Relaxed structures from a DFT study of Ta(HCl)(NH)Cl4 adsorbed on N-terminated ε-TaN(10-11)

They can include metastable forms and reference structures, such as a clean host or a free molecule. Learned potentials proposed many of the starting structures, and made any amorphous part.

A slab (Cl5H2N49Ta49), relaxed in rev-vdW-DF2 with the first 56 atoms held:
105
Lattice="10.7408 0 0 0 10.4199 0 0 0 27.5" pbc="T T F"
N 3.712 1.023 6
N 9.083 3.628 6
N 3.712 6.233 6
N 9.083 8.838 6
Ta 5.541 0 6.553
Ta 0.17 2.605 6.553
Ta 5.541 5.21 6.553
Ta 0.17 7.815 6.553
Ta 2.224 0 6.961
N 7.594 0.559 6.961
Ta 7.594 2.605 6.961
N 2.224 3.164 6.961
Ta 2.224 5.21 6.961
N 7.594 5.769 6.961
Ta 7.594 7.815 6.961
N 2.224 8.374 6.961
Ta 9.648 0 7.369
Ta 4.277 2.605 7.369
Ta 9.648 5.21 7.369
Ta 4.277 7.815 7.369
N 0.735 1.023 7.922
N 6.106 3.628 7.922
N 0.735 6.233 7.922
N 6.106 8.838 7.922
N 5.292 1.023 8.447
N 10.662 3.628 8.447
N 5.292 6.233 8.447
N 10.662 8.838 8.447
Ta 7.12 0 9
Ta 1.75 2.605 9
Ta 7.12 5.21 9
Ta 1.75 7.815 9
Ta 3.803 0 9.408
N 9.174 0.559 9.408
Ta 9.174 2.605 9.408
N 3.803 3.164 9.408
Ta 3.803 5.21 9.408
N 9.174 5.769 9.408
Ta 9.174 7.815 9.408
N 3.803 8.374 9.408
Ta 0.486 0 9.816
Ta 5.857 2.605 9.816
Ta 0.486 5.21 9.816
Ta 5.857 7.815 9.816
N 2.315 1.023 10.369
N 7.685 3.628 10.369
N 2.315 6.233 10.369
N 7.685 8.838 10.369
N 6.872 1.023 10.894
N 1.501 3.628 10.894
N 6.872 6.233 10.894
N 1.501 8.838 10.894
Ta 8.7 0 11.447
Ta 3.33 2.605 11.447
Ta 8.7 5.21 11.447
Ta 3.33 7.815 11.447
Ta 5.374 0.002 11.844
N 0.011 0.545 11.854
Ta 0.028 2.588 11.855
N 5.377 3.151 11.851
Ta 5.403 5.192 11.864
N 0.012 5.767 11.861
Ta 0.002 7.811 11.855
N 5.382 8.381 11.85
Ta 7.448 2.583 12.245
Ta 2.083 5.211 12.28
Ta 7.434 7.83 12.268
Ta 2.049 10.418 12.264
N 3.878 1.024 12.788
N 9.282 3.617 12.792
N 3.928 6.251 12.816
N 9.256 8.837 12.806
N 8.433 0.994 13.309
N 3.055 3.619 13.39
N 8.429 6.202 13.367
N 3.014 8.823 13.37
Ta 4.968 2.607 13.923
Ta 10.348 5.219 13.934
Ta 4.962 7.875 13.928
Ta 10.338 10.41 13.922
Ta 1.424 7.821 14.249
N 6.95 8.493 14.233
Ta 6.855 0.064 14.254
N 1.6 0.572 14.325
Ta 1.498 2.588 14.268
N 7.018 3.024 14.286
Ta 7.048 5.027 14.287
N 1.604 5.83 14.302
Ta 3.701 0.071 14.59
Ta 9.109 2.617 14.592
Ta 3.711 5.292 14.684
Ta 9.021 7.845 14.706
N 5.63 6.211 15.017
N 5.342 0.983 15.181
N 0.012 3.584 15.152
N 10.697 8.779 15.176
N 3.734 7.33 15.727
H 3.01 7.782 16.309
Ta 5.289 6.558 16.893
Cl 7.9 7.453 16.912
Cl 6.715 4.454 16.98
Cl 3.478 4.916 17.262
Cl 4.973 8.73 17.96
Cl 5.815 6.147 19.654
H 5.513 7.429 19.695

A slab (Cl5H2N49Ta49), relaxed in rev-vdW-DF2 with the first 56 atoms held:
105
Lattice="10.7408 0 0 0 10.4199 0 0 0 27.5" pbc="T T F"
N 3.712 1.023 6
N 9.083 3.628 6
N 3.712 6.233 6
N 9.083 8.838 6
Ta 5.541 0 6.553
Ta 0.17 2.605 6.553
Ta 5.541 5.21 6.553
Ta 0.17 7.815 6.553
Ta 2.224 0 6.961
N 7.594 0.559 6.961
Ta 7.594 2.605 6.961
N 2.224 3.164 6.961
Ta 2.224 5.21 6.961
N 7.594 5.769 6.961
Ta 7.594 7.815 6.961
N 2.224 8.374 6.961
Ta 9.648 0 7.369
Ta 4.277 2.605 7.369
Ta 9.648 5.21 7.369
Ta 4.277 7.815 7.369
N 0.735 1.023 7.922
N 6.106 3.628 7.922
N 0.735 6.233 7.922
N 6.106 8.838 7.922
N 5.292 1.023 8.447
N 10.662 3.628 8.447
N 5.292 6.233 8.447
N 10.662 8.838 8.447
Ta 7.12 0 9
Ta 1.75 2.605 9
Ta 7.12 5.21 9
Ta 1.75 7.815 9
Ta 3.803 0 9.408
N 9.174 0.559 9.408
Ta 9.174 2.605 9.408
N 3.803 3.164 9.408
Ta 3.803 5.21 9.408
N 9.174 5.769 9.408
Ta 9.174 7.815 9.408
N 3.803 8.374 9.408
Ta 0.486 0 9.816
Ta 5.857 2.605 9.816
Ta 0.486 5.21 9.816
Ta 5.857 7.815 9.816
N 2.315 1.023 10.369
N 7.685 3.628 10.369
N 2.315 6.233 10.369
N 7.685 8.838 10.369
N 6.872 1.023 10.894
N 1.501 3.628 10.894
N 6.872 6.233 10.894
N 1.501 8.838 10.894
Ta 8.7 0 11.447
Ta 3.33 2.605 11.447
Ta 8.7 5.21 11.447
Ta 3.33 7.815 11.447
N 0.011 0.559 11.833
Ta 0.02 2.599 11.838
N 5.377 3.152 11.836
Ta 5.389 5.197 11.85
Ta 0.017 7.805 11.845
N 0.012 5.765 11.876
N 5.386 8.357 11.872
Ta 5.392 10.402 11.853
Ta 7.433 2.589 12.246
Ta 2.066 0.01 12.262
Ta 2.055 5.205 12.318
Ta 7.437 7.811 12.268
N 3.902 1.024 12.782
N 9.273 3.62 12.791
N 3.907 6.239 12.817
N 9.266 8.833 12.772
N 8.411 0.993 13.303
N 3.064 8.849 13.314
N 3.081 3.591 13.386
N 8.428 6.205 13.393
Ta 10.336 0.011 13.899
Ta 5.01 2.582 13.899
Ta 10.316 5.169 13.937
Ta 4.975 7.823 13.946
Ta 6.895 5.132 14.213
Ta 6.872 0.011 14.264
N 1.625 0.594 14.31
Ta 1.481 2.576 14.286
N 7.008 3.119 14.306
N 6.983 8.425 14.298
N 1.575 5.798 14.435
Ta 1.524 7.882 14.369
Ta 3.731 0.003 14.572
Ta 9.08 2.589 14.58
Ta 9.041 7.928 14.623
Ta 3.792 5.231 14.669
N 5.515 6.155 15.119
N 10.722 8.864 15.111
N 5.356 0.98 15.163
N 10.686 3.521 15.166
N 3.228 7.279 15.591
Cl 9.762 6.187 16.318
H 3.841 7.676 16.314
Cl 2.69 3.655 16.399
Ta 1.803 6.102 16.604
Cl 1.276 8.103 17.779
Cl 3.663 5.944 18.258
Cl 0.739 4.857 18.839
H 2.037 5.154 19.108
